Computed properties of NaAgZnCdIn2S6 (Pm)

This crystal was modelled from AgCdInS3 (Cm; itself a constructed crystal) by making a 1 + 1 superlattice of Ag and Na (010) planes (on the ordered crystal's own axes), then replacing 50% of the Cd by Zn in an ordered pattern.

PBEsol: plane-wave DFT (VASP), gave the structure
HSE06: hybrid DFT (VASP), at the PBEsol geometry
PET-MAD-S 1.6: machine-learned potential, relaxed for itself

Computing times, on virtual CPUs of a shared Intel Xeon server
Method | k-points | One run
PBEsol (VASP) | 6×4×2 | 3.7 min on 1 CPU
r2SCAN (VASP) | 6×4×2 | 3 min on 6 CPUs
MVS (VASP) | 6×4×2 | 13 min on 2 CPUs
r2SCAN0 (VASP) | 3×2×1 | 1.7 min on 4 CPUs
HSE06 (VASP) | 3×2×1 | 2.2 min on 4 CPUs
PET-MAD-S 1.6 | n/a | under 1 s on 1 CPU
One run is the wall time to compute the 12-atom cell from scratch, at fixed geometry with those k-points, plus any analysis of its bands, orbitals and charges, which differs between methods.

The formation energy's elemental references include the S8 molecule.

data_NaAgZnCdIn2S6
_symmetry_space_group_name_H-M 'Pm'
_symmetry_Int_Tables_number 6
_cell_length_a 5.797
_cell_length_b 4.006
_cell_length_c 12.378
_cell_angle_alpha 90
_cell_angle_beta 90
_cell_angle_gamma 90
loop_
_atom_site_label
_atom_site_fract_x
_atom_site_fract_y
_atom_site_fract_z
S1 0.262 0 0.8077
S2 0.7547 0.5 0.3402
S3 0.2477 0 0.5113
S4 0.7171 0.5 0.993
S5 0.2479 0 0.183
S6 0.7902 0.5 0.6655
Na1 0.0164 0 0.9954
Ag1 0.5083 0.5 0.5103
Zn1 0.0087 0 0.6585
Cd1 0.5067 0.5 0.1678
In1 0.0158 0 0.3482
In2 0.5203 0.5 0.8211

Property | PBEsol | HSE06 | PET-MAD-S 1.6
Band gap (eV) | 0.44 | 1.60 | n/a
Formation energy (eV/atom) | −0.639 | n/a | −0.842
Volume per atom (Å³) | 23.95 | n/a | 24.47
Bulk modulus (GPa) | 54 | n/a | 51

In PBEsol the gap is direct in this ordered cell; the valence edge is mainly S p and Ag d; the conduction edge is mainly S s and In s. r2SCAN0 typically makes a semiconductor's gap 0.7 eV too wide. The hybrid r2SCAN0 in the program VASP disagrees on the band gap, giving 2.53 eV.

At 0 K, PBEsol finds no imaginary vibration at the zone centre.